Relaxed structures: Fm-3m PbSe(111) on F-43m InP(111)A

4 cells of PbSe(111) on 4 of InP(111)A, with [1-10] along [10-1]; the film is strained by −4.2% and −4.2% in the plane and +5.4% along its normal. The learned potential PET-MAD placed the film on the substrate, for up to three pairs of terminations. DFT then relaxed up to 6 Å on each side of the interface, with the rest of the substrate held and the rest of the film rigid, and the same atoms of each slab alone.

The interface (28 In, 28 P, 28 Pb and 28 Se atoms), relaxed in r2SCAN+rVV10:
112
Lattice="8.3241 0 0 4.162 7.2089 0 0 0 64" pbc="T T F"
In 2.091 1.188 7.077
P 10.403 6.006 8.156
P 4.054 2.339 8.372
P 8.445 2.329 8.364
P 6.247 6.134 8.376
In 6.249 3.601 8.888
In 10.407 3.769 9.299
In 8.472 7.128 9.303
In 12.339 7.119 9.299
P 6.243 3.603 11.583
P 2.084 3.61 11.829
P 4.159 7.205 11.827
P 8.328 7.207 11.829
In 2.081 1.202 12.597
In 6.243 1.202 12.597
In 4.162 4.806 12.597
In 8.324 4.806 12.597
P 2.081 1.202 15.145
P 6.243 1.202 15.145
P 4.162 4.806 15.145
P 8.324 4.806 15.145
In 4.162 2.403 15.995
In 8.324 2.403 15.995
In 6.243 6.007 15.995
In 10.405 6.007 15.995
P 4.162 2.403 18.544
P 8.324 2.403 18.544
P 6.243 6.007 18.544
P 10.405 6.007 18.544
In 0 0 19.393
In 4.162 0 19.393
In 2.081 3.604 19.393
In 6.243 3.604 19.393
P 0 0 21.942
P 4.162 0 21.942
P 2.081 3.604 21.942
P 6.243 3.604 21.942
In 2.081 1.202 22.791
In 6.243 1.202 22.791
In 4.162 4.806 22.791
In 8.324 4.806 22.791
P 4.159 4.801 25.304
P 8.322 4.773 25.34
P 2.084 1.237 25.366
P 6.247 1.238 25.365
In 6.231 6.009 26.108
In 10.411 6.01 26.107
In 4.165 2.444 26.242
In 8.326 2.394 26.327
P 6.142 6.012 28.629
P 10.508 6.035 28.629
P 8.329 2.332 28.914
P 4.168 2.505 28.85
In 8.319 7.204 28.982
In 6.315 3.676 29.671
In 10.345 3.688 29.664
Pb 4.169 7.097 30.274
Pb 8.33 6.003 31.643
Se 6.205 4.36 32.282
Se 10.464 4.371 32.276
Se 8.344 0.971 33.214
Se 4.184 1.058 33.166
Pb 8.342 3.398 34.478
Pb 6.249 6.997 34.797
Pb 10.438 6.987 34.786
Pb 4.179 3.437 34.91
Se 2.078 2.2 36.47
Se 6.284 2.192 36.467
Se 4.182 5.812 36.803
Se 8.342 5.824 36.883
Pb 4.172 0.989 38.542
Pb 8.334 0.989 38.542
Pb 6.253 4.594 38.542
Pb 10.415 4.594 38.542
Se 4.172 3.392 40.411
Se 8.334 3.392 40.411
Se 6.253 6.997 40.411
Se 10.415 6.997 40.411
Pb 2.091 2.191 42.281
Pb 6.253 2.191 42.281
Pb 4.172 5.795 42.281
Pb 8.334 5.795 42.281
Se 4.172 0.989 44.151
Se 8.334 0.989 44.151
Se 6.253 4.594 44.151
Se 10.415 4.594 44.151
Pb 4.172 3.392 46.02
Pb 8.334 3.392 46.02
Pb 6.253 6.997 46.02
Pb 10.415 6.997 46.02
Se 2.091 2.191 47.89
Se 6.253 2.191 47.89
Se 4.172 5.795 47.89
Se 8.334 5.795 47.89
Pb 4.172 0.989 49.76
Pb 8.334 0.989 49.76
Pb 6.253 4.594 49.76
Pb 10.415 4.594 49.76
Se 6.254 7.018 51.573
Se 10.417 7.018 51.573
Se 4.174 3.372 51.682
Se 8.336 3.372 51.682
Pb 2.096 2.161 53.398
Pb 6.258 2.161 53.398
Pb 4.176 5.759 53.633
Pb 8.338 5.759 53.633
Se 6.258 4.593 55.333
Se 10.42 4.593 55.333
Se 4.176 0.981 55.522
Se 8.338 0.981 55.522
Pb 6.258 6.858 56.908
Pb 10.42 6.858 56.908

The strained slab of Fm-3m PbSe(111) alone (28 Pb and 28 Se atoms), relaxed in r2SCAN+rVV10:
56
Lattice="8.3241 0 0 4.162 7.2089 0 0 0 40.32" pbc="T T F"
Pb 4.179 5.965 7.504
Pb 8.341 5.964 7.504
Se 6.262 4.575 8.813
Se 10.424 4.575 8.814
Se 4.194 1.064 9.034
Se 8.355 1.064 9.034
Pb 6.268 7.055 10.718
Pb 10.429 7.054 10.718
Pb 4.182 3.436 10.943
Pb 8.344 3.436 10.943
Se 2.101 2.207 12.628
Se 6.263 2.207 12.628
Se 4.186 5.818 12.762
Se 8.348 5.818 12.762
Pb 4.184 1.005 14.554
Pb 8.346 1.005 14.554
Pb 6.264 4.61 14.554
Pb 10.427 4.61 14.554
Se 4.184 3.408 16.424
Se 8.346 3.408 16.424
Se 6.264 7.013 16.424
Se 10.427 7.013 16.424
Pb 2.103 2.207 18.293
Pb 6.264 2.207 18.293
Pb 4.184 5.811 18.293
Pb 8.346 5.811 18.293
Se 4.184 1.005 20.163
Se 8.346 1.005 20.163
Se 6.264 4.61 20.163
Se 10.427 4.61 20.163
Pb 4.184 3.408 22.032
Pb 8.346 3.408 22.032
Pb 6.264 7.013 22.032
Pb 10.427 7.013 22.032
Se 2.103 2.207 23.902
Se 6.264 2.207 23.902
Se 4.184 5.811 23.902
Se 8.346 5.811 23.902
Pb 4.184 1.005 25.772
Pb 8.346 1.005 25.772
Pb 6.264 4.61 25.772
Pb 10.427 4.61 25.772
Se 6.266 7.034 27.585
Se 10.428 7.034 27.585
Se 4.186 3.388 27.694
Se 8.348 3.388 27.694
Pb 2.108 2.177 29.41
Pb 6.27 2.177 29.41
Pb 4.188 5.775 29.645
Pb 8.35 5.775 29.645
Se 6.27 4.609 31.346
Se 10.432 4.609 31.346
Se 4.188 0.997 31.534
Se 8.35 0.997 31.534
Pb 6.269 6.874 32.92
Pb 10.431 6.874 32.92

The interface (28 In, 28 P, 28 Pb and 28 Se atoms), relaxed in r2SCAN+rVV10:
112
Lattice="8.3241 0 0 4.162 7.2089 0 0 0 64" pbc="T T F"
P 4.209 2.432 7.092
P 8.28 2.431 7.089
P 6.242 5.951 7.088
In 0.385 0.223 8.189
In 3.786 0.215 8.182
In 2.081 3.165 8.188
In 6.245 3.604 8.164
P 6.245 3.603 10.726
P 10.407 3.626 10.699
P 8.344 7.197 10.698
P 12.468 7.197 10.699
In 6.243 1.217 11.549
In 4.178 4.798 11.549
In 8.311 4.798 11.549
In 2.082 1.201 11.564
P 2.081 1.202 14.105
P 6.243 1.202 14.105
P 4.162 4.806 14.105
P 8.324 4.806 14.105
In 4.162 2.403 14.954
In 8.324 2.403 14.954
In 6.243 6.007 14.954
In 10.405 6.007 14.954
P 4.162 2.403 17.503
P 8.324 2.403 17.503
P 6.243 6.007 17.503
P 10.405 6.007 17.503
In 0 0 18.353
In 4.162 0 18.353
In 2.081 3.604 18.353
In 6.243 3.604 18.353
P 0 0 20.901
P 4.162 0 20.901
P 2.081 3.604 20.901
P 6.243 3.604 20.901
In 2.081 1.202 21.751
In 6.243 1.202 21.751
In 4.162 4.806 21.751
In 8.324 4.806 21.751
P 2.081 1.202 24.3
P 6.243 1.202 24.3
P 4.162 4.806 24.3
P 8.324 4.806 24.3
In 8.328 2.403 25.133
In 4.158 2.411 25.158
In 6.24 6.01 25.152
In 10.405 6.001 25.167
P 8.556 2.429 27.653
P 4.09 2.574 27.745
P 10.383 5.947 27.742
P 6.201 6.038 27.752
In 6.386 3.541 28.149
In 4.182 0.116 28.164
In 8.208 0.056 28.57
In 10.386 3.724 29.205
P 8.527 0.698 30.98
Pb 7.755 3.325 31.241
Pb 2.915 1.329 31.256
Se 11.95 6.524 32.584
Se 5.605 2.866 32.983
Se 7.645 6.408 32.994
Se 9.855 2.997 33.156
Pb 5.695 0.417 34.474
Pb 1.431 0.445 34.723
Pb 3.644 4.117 34.944
Pb 7.68 4.069 35.005
Se 3.618 1.734 36.554
Se 7.718 1.698 36.727
Se 9.82 5.305 36.742
Se 5.691 5.341 36.752
Pb 5.683 2.927 38.54
Pb 9.845 2.927 38.54
Pb 7.764 6.532 38.54
Pb 11.926 6.532 38.54
Se 1.521 0.524 40.409
Se 5.683 0.524 40.409
Se 3.602 4.129 40.409
Se 7.764 4.129 40.409
Pb 3.602 1.726 42.279
Pb 7.764 1.726 42.279
Pb 5.683 5.33 42.279
Pb 9.845 5.33 42.279
Se 5.683 2.927 44.148
Se 9.845 2.927 44.148
Se 7.764 6.532 44.148
Se 11.926 6.532 44.148
Pb 1.521 0.524 46.018
Pb 5.683 0.524 46.018
Pb 3.602 4.129 46.018
Pb 7.764 4.129 46.018
Se 3.602 1.726 47.888
Se 7.764 1.726 47.888
Se 5.683 5.33 47.888
Se 9.845 5.33 47.888
Pb 5.683 2.927 49.758
Pb 9.845 2.927 49.758
Pb 7.764 6.532 49.758
Pb 11.926 6.532 49.758
Se 1.523 0.503 51.571
Se 5.685 0.503 51.571
Se 3.604 4.149 51.68
Se 7.766 4.149 51.68
Pb 5.689 5.36 53.396
Pb 9.851 5.36 53.396
Pb 3.606 1.762 53.631
Pb 7.768 1.762 53.631
Se 5.688 2.928 55.331
Se 9.85 2.928 55.331
Se 7.768 6.54 55.52
Se 11.93 6.54 55.52
Pb 1.526 0.663 56.906
Pb 5.688 0.663 56.906
